Relaxed point defects in BAsO4 (I-4)

Each is one defect in a periodic cell, named by the atoms that it adds and removes. Nearby atoms may have rearranged, and its site needn't be the most stable one. Unless it was free, the lattice is the bulk crystal's, which may come from another functional.

One O vacancy (As15B15O59), relaxed in r2SCAN:
89
Lattice="8.972 4.486 0 4.486 -8.972 0 -20.187 6.729 -10.2189" pbc="T T T"
B -15.704 2.193 -10.164
B -11.219 2.234 -10.217
B -15.654 6.724 -10.2
O -7.42 1.153 -9.461
O -11.913 1.222 -9.426
O -10.492 3.231 -9.432
O -14.96 3.26 -9.436
O -16.374 5.728 -9.41
O -11.906 5.694 -9.435
O -7.396 5.732 -9.359
O -14.964 7.742 -9.41
O -10.481 7.702 -9.429
As -6.606 4.31 -8.668
As -6.698 -0.075 -8.488
As -11.222 -0.011 -8.503
As -15.67 4.472 -8.519
As -11.18 4.473 -8.515
O -7.969 -0.729 -7.615
O -9.979 0.7 -7.607
O -5.488 0.71 -7.631
O -12.423 3.771 -7.614
O -7.927 3.785 -7.632
O -3.503 3.766 -7.638
O -14.441 5.189 -7.609
O -9.953 5.196 -7.63
O -5.527 5.193 -7.565
O -7.952 8.273 -7.622
B -8.893 4.47 -6.867
B -8.98 -0.003 -6.802
B -4.459 0.001 -6.815
B -13.433 4.476 -6.818
B -4.533 4.512 -6.834
O -5.188 -1.005 -6.029
O -0.685 -1.008 -6.01
O -8.26 0.986 -6.008
O -3.769 1.01 -6.018
O 0.731 1.002 -6.011
O -9.657 3.487 -6.023
O -5.201 3.467 -6.007
O -0.711 3.463 -6.015
O -8.238 5.492 -6.021
O -3.75 5.467 -6.005
As -4.49 -2.265 -5.143
As 0.012 -2.266 -5.132
As -4.484 2.247 -5.115
As 0.002 2.228 -5.116
As -8.959 2.251 -5.13
O -1.237 -2.977 -4.242
O -3.267 -1.56 -4.211
O 1.227 -1.556 -4.189
O -5.7 1.51 -4.202
O -1.237 1.52 -4.213
O 3.236 1.535 -4.224
O -7.719 2.929 -4.208
O 1.219 2.944 -4.193
O -3.24 2.951 -4.212
O -1.221 6.025 -4.215
B -2.25 -2.29 -3.454
B 2.247 -2.268 -3.418
B -6.717 2.214 -3.412
B -2.233 2.254 -3.425
B 2.247 2.251 -3.418
O 1.556 -3.269 -2.599
O 6.026 -3.271 -2.608
O -1.545 -1.275 -2.643
O 2.961 -1.255 -2.591
O 7.457 -1.267 -2.606
O -2.96 1.247 -2.609
O 1.537 1.221 -2.596
O 6.03 1.196 -2.63
O -1.516 3.233 -2.611
O 2.951 3.239 -2.608
As -2.297 -0.042 -1.781
As 2.277 -4.501 -1.692
As 6.721 -4.503 -1.692
As 2.317 0.022 -1.722
As 6.752 -0.024 -1.717
O -0.924 0.539 -0.921
O 5.507 -5.228 -0.784
O 3.504 -3.791 -0.797
O 7.978 -3.795 -0.813
O 5.526 -0.714 -0.79
O 9.997 -0.736 -0.817
O 3.527 0.72 -0.8
O 7.991 0.69 -0.816
O 5.5 3.753 -0.808
O 1.17 -0.644 -0.622
B -0.113 -0.358 -0.25
B 8.99 -0.043 -0.018
